Relaxed point defects in Ge2N3H (Cmc21)

Each is one defect in a periodic cell, named by the atoms that it adds and removes. Nearby atoms may have rearranged, and its site needn't be the most stable one. Unless it was free, the lattice is the bulk crystal's, which may come from another functional.

One H vacancy (Ge24H11N36, atomic moments summing to 0.7 μB), loosely relaxed in r2SCAN:
71
Lattice="-9.6678 0 0 -4.8339 8.4871 0 0 0 -10.1514" pbc="T T T"
N -9.668 1.734 -10.096
N -4.835 4.469 -9.807
N -9.669 7.323 -9.807
N -6.763 2.089 -9.431
N -2.905 2.09 -9.431
N -11.594 4.928 -9.431
N -7.741 4.93 -9.433
N -12.594 7.752 -9.426
N -6.743 7.751 -9.427
H -9.67 7.884 -8.951
H -4.836 5.022 -8.946
Ge -6.491 1.885 -7.624
Ge -3.181 1.885 -7.623
Ge -11.317 4.711 -7.624
Ge -8.02 4.713 -7.625
Ge -12.851 7.539 -7.615
Ge -6.486 7.539 -7.615
N -4.835 1.167 -7.278
N -4.834 6.826 -7.264
N -9.667 4.064 -7.204
N -7.752 0.738 -6.898
N -1.918 0.737 -6.899
N -6.756 3.566 -6.901
N -2.913 3.566 -6.899
N -11.594 6.392 -6.899
N -7.742 6.393 -6.898
H -4.835 0.596 -6.428
H -9.666 3.421 -6.41
H -4.833 6.268 -6.405
Ge -8.016 0.943 -5.087
Ge -1.652 0.943 -5.088
Ge -6.489 3.775 -5.092
Ge -3.18 3.776 -5.09
Ge -11.318 6.597 -5.093
Ge -8.017 6.598 -5.092
N -9.668 1.651 -4.726
N -4.835 4.487 -4.74
N -9.668 7.319 -4.744
N -6.756 2.094 -4.364
N -2.91 2.095 -4.364
N -11.594 4.924 -4.354
N -7.74 4.925 -4.356
N -12.579 7.748 -4.366
N -6.757 7.748 -4.366
H -9.669 2.238 -3.886
H -4.836 5.047 -3.884
H -9.67 7.869 -3.882
Ge -6.484 1.891 -2.556
Ge -3.184 1.891 -2.556
Ge -12.845 7.535 -2.559
Ge -6.49 7.536 -2.56
Ge -11.318 4.712 -2.547
Ge -8.019 4.714 -2.548
N -4.834 1.184 -2.198
N -9.668 3.995 -2.201
N -4.834 6.829 -2.204
N -7.72 0.722 -1.831
N -1.949 0.72 -1.831
N -6.761 3.564 -1.822
N -2.909 3.564 -1.82
N -11.591 6.391 -1.818
N -7.746 6.393 -1.819
H -9.667 3.411 -1.353
H -4.833 0.628 -1.339
H -4.832 6.278 -1.342
Ge -7.999 0.934 -0.026
Ge -1.669 0.934 -0.025
Ge -6.495 3.769 -0.012
Ge -3.174 3.77 -0.01
Ge -11.323 6.606 -0.008
Ge -8.013 6.607 -0.011

One H vacancy (Ge48H23N72, charge +1), relaxed in r2SCAN:
143
Lattice="-9.6678 5.6581 -5.0757 9.6678 5.6581 -5.0757 0 -11.3162 -5.0757" pbc="T T T"
Ge -1.648 -0.956 -12.681
Ge 1.645 -0.956 -12.682
N -0.001 -1.684 -12.329
N -0.002 4.074 -12.264
N -2.928 -2.092 -11.973
N 2.927 -2.09 -11.973
N -1.905 0.733 -11.971
N 1.904 0.734 -11.971
H -0.001 -2.245 -11.474
H -0.001 3.439 -11.462
Ge -8.015 -4.735 -10.157
Ge -1.652 -4.711 -10.161
Ge 1.65 -4.709 -10.161
Ge 8.014 -4.736 -10.157
Ge -6.5 -1.879 -10.164
Ge -3.19 -1.888 -10.159
Ge 3.188 -1.889 -10.159
Ge 6.5 -1.88 -10.165
Ge -1.651 0.944 -10.157
Ge 1.65 0.944 -10.156
Ge -3.18 3.775 -10.163
Ge 3.175 3.775 -10.161
Ge -1.648 6.604 -10.169
Ge 1.65 6.604 -10.167
N -0.001 -3.991 -9.808
N -4.845 -1.175 -9.806
N 4.844 -1.177 -9.804
N -0.001 1.665 -9.805
N 0.001 7.331 -9.822
N -7.771 -6.405 -9.421
N -1.922 -6.393 -9.439
N 1.922 -6.392 -9.44
N 7.772 -6.407 -9.422
N -6.786 -3.563 -9.424
N -2.926 -3.572 -9.438
N 2.924 -3.571 -9.439
N 6.784 -3.564 -9.425
N -7.762 -0.736 -9.436
N -1.923 -0.741 -9.437
N 1.922 -0.74 -9.437
N 7.761 -0.737 -9.436
N -2.918 2.092 -9.439
N 2.918 2.091 -9.439
N -1.918 4.925 -9.438
N 1.912 4.923 -9.439
N -2.91 7.752 -9.435
N 2.916 7.752 -9.437
H -4.837 -6.255 -8.955
H 4.837 -6.255 -8.957
H -0.001 -3.429 -8.952
H 0 2.231 -8.952
H -4.83 5.06 -8.958
H 4.828 5.063 -8.962
H 0 7.889 -8.963
H -4.844 -0.614 -8.949
H 4.843 -0.616 -8.947
Ge -1.647 -6.598 -7.63
Ge 1.646 -6.597 -7.63
Ge -6.498 -3.776 -7.611
Ge -3.187 -3.775 -7.628
Ge 3.189 -3.775 -7.628
Ge 6.497 -3.777 -7.61
Ge -8.015 -0.937 -7.623
Ge -1.652 -0.948 -7.627
Ge 1.652 -0.947 -7.627
Ge 8.01 -0.941 -7.623
Ge -6.472 1.882 -7.628
Ge -3.177 1.885 -7.628
Ge 3.177 1.884 -7.627
Ge 6.473 1.879 -7.629
Ge -1.65 4.713 -7.628
Ge 1.645 4.714 -7.629
Ge -3.172 7.541 -7.627
Ge 3.172 7.542 -7.627
N 0 -7.32 -7.286
N -4.843 -4.496 -7.279
N 4.842 -4.5 -7.282
N 0 -1.667 -7.275
N -4.826 1.162 -7.274
N 4.825 1.161 -7.275
N -0.002 3.989 -7.273
N -4.831 6.826 -7.269
N 4.83 6.829 -7.265
N -2.909 -7.748 -6.899
N 2.909 -7.747 -6.899
N -1.923 -4.919 -6.894
N 1.923 -4.918 -6.894
N -6.758 -2.091 -6.898
N -2.924 -2.091 -6.905
N 2.923 -2.09 -6.905
N 6.752 -2.091 -6.9
N -7.737 0.744 -6.9
N -1.91 0.739 -6.901
N 1.908 0.741 -6.902
N 7.741 0.745 -6.903
N -6.749 3.567 -6.896
N -2.921 3.571 -6.906
N 2.917 3.572 -6.906
N 6.755 3.564 -6.895
N -1.912 6.397 -6.899
N 1.912 6.397 -6.899
H 0 -7.904 -6.441
H -4.843 -5.065 -6.427
H 4.841 -5.067 -6.429
H 0 -2.229 -6.419
H -4.829 0.6 -6.418
H 4.828 0.6 -6.419
H -0.002 3.431 -6.415
H -4.836 6.264 -6.414
H 4.836 6.266 -6.41
N -0.001 -9.591 -5.131
Ge -1.655 -4.708 -5.085
Ge 1.656 -4.707 -5.084
Ge -3.195 -1.885 -5.097
Ge 3.193 -1.883 -5.097
Ge -1.655 0.948 -5.093
Ge 1.655 0.948 -5.092
Ge -6.491 3.776 -5.082
Ge -3.187 3.785 -5.097
Ge 3.185 3.786 -5.097
Ge 6.491 3.776 -5.081
N 0 -3.993 -4.727
N -4.841 -1.159 -4.741
N 4.839 -1.158 -4.74
N 0 1.652 -4.711
N -4.841 4.501 -4.737
N 4.841 4.5 -4.738
N -2.921 -3.562 -4.361
N 2.921 -3.561 -4.361
N -1.922 -0.739 -4.371
N 1.919 -0.739 -4.372
N -2.921 2.098 -4.369
N 2.921 2.099 -4.37
H 0 -3.428 -3.873
H 0.001 2.241 -3.872
Ge -1.654 -0.969 -2.571
Ge 1.657 -0.968 -2.571
Ge -3.202 1.908 -2.565
Ge 3.203 1.909 -2.565
N 0.001 -1.652 -2.194
N -1.985 0.704 -1.815
N 1.985 0.705 -1.814
H 0.002 -2.21 -1.335
